Relaxed structures: In0.3125Ga0.6875As/InP on In0.25Ga0.75As(001)

Each layer is strained to the substrate's lattice, and an alloy is one quasirandom cell.

A superlattice of the two layers (As24Ga15In33P24), relaxed in r2SCAN:
96
Lattice="8.1459 0 0 0 8.1459 0 0 0 35.5261" pbc="T T T"
In 0.028 4.087 0.773
Ga 4.045 4.096 0.782
In 0.032 8.13 0.769
In 4.043 8.134 0.774
As 6.017 4.162 2.221
As 2.125 4.071 2.336
As 6.113 8.058 2.31
As 2.037 0.008 2.424
In 6.097 2.06 3.746
Ga 6.093 6.09 3.712
Ga 2.056 2.056 3.777
Ga 2.052 6.096 3.755
As 4.096 6.107 5.138
As 8.122 6.093 5.115
As 0.085 2.047 5.234
As 3.991 2.038 5.259
Ga 4.077 4.108 6.565
Ga 8.141 4.105 6.563
Ga 4.076 8.11 6.566
Ga 8.14 8.109 6.565
As 2.037 4.174 7.903
As 2.048 8.042 7.925
As 6.092 0.001 7.987
As 6.107 4.074 7.964
In 2.056 2.049 9.39
Ga 6.087 2.055 9.388
Ga 2.054 6.092 9.372
Ga 6.091 6.094 9.376
As 0.012 6.108 10.703
As 8.046 2.033 10.823
As 4.059 6.023 10.792
As 4.168 2.132 10.912
Ga 4.076 4.117 12.349
In 0.007 4.112 12.354
In 0.007 8.101 12.358
In 4.072 8.111 12.353
As 6.016 4.192 13.827
As 2.134 4.077 13.876
As 6.11 8.032 13.927
As 2.042 0.003 13.975
Ga 2.062 2.061 15.32
In 6.095 2.065 15.321
Ga 2.058 6.091 15.318
Ga 6.09 6.086 15.353
As 0.009 6.082 16.691
As 4.065 6.104 16.735
As 3.979 2.042 16.811
As 0.103 2.06 16.768
In 0.022 8.123 18.325
In 0.022 4.094 18.37
In 4.053 4.094 18.383
In 4.054 8.124 18.371
P 6.114 4.075 19.849
P 6.123 8.142 19.83
P 2.034 4.09 19.895
P 2.025 8.127 19.874
In 6.114 2.032 21.345
In 2.034 2.031 21.36
In 2.033 6.113 21.395
In 6.114 6.113 21.353
P 4.078 2.033 22.852
P 8.142 2.035 22.858
P 4.085 6.111 22.867
P 8.135 6.11 22.873
In 4.077 0.003 24.362
In 8.143 0.003 24.363
In 4.077 4.069 24.361
In 8.143 4.069 24.362
P 2.036 0 25.857
P 6.11 0 25.862
P 2.035 4.071 25.861
P 6.111 4.071 25.865
In 2.033 2.032 27.359
In 6.113 2.032 27.359
In 2.033 6.112 27.36
In 6.113 6.112 27.36
P 4.075 2.031 28.848
P 8.143 2.024 28.866
P 4.074 6.113 28.854
P 8.144 6.12 28.87
In 4.077 4.069 30.337
In 8.14 4.069 30.349
In 4.077 0.003 30.354
In 8.141 0.002 30.392
P 2.041 4.06 31.825
P 6.103 4.068 31.847
P 2.058 0.011 31.871
P 6.086 0.003 31.891
In 2.06 6.087 33.32
In 2.063 2.058 33.364
In 6.081 2.057 33.379
In 6.081 6.088 33.365
P 0.006 2.037 34.828
P 0.021 6.107 34.791
P 4.064 2.143 34.932
P 4.044 6.008 34.893
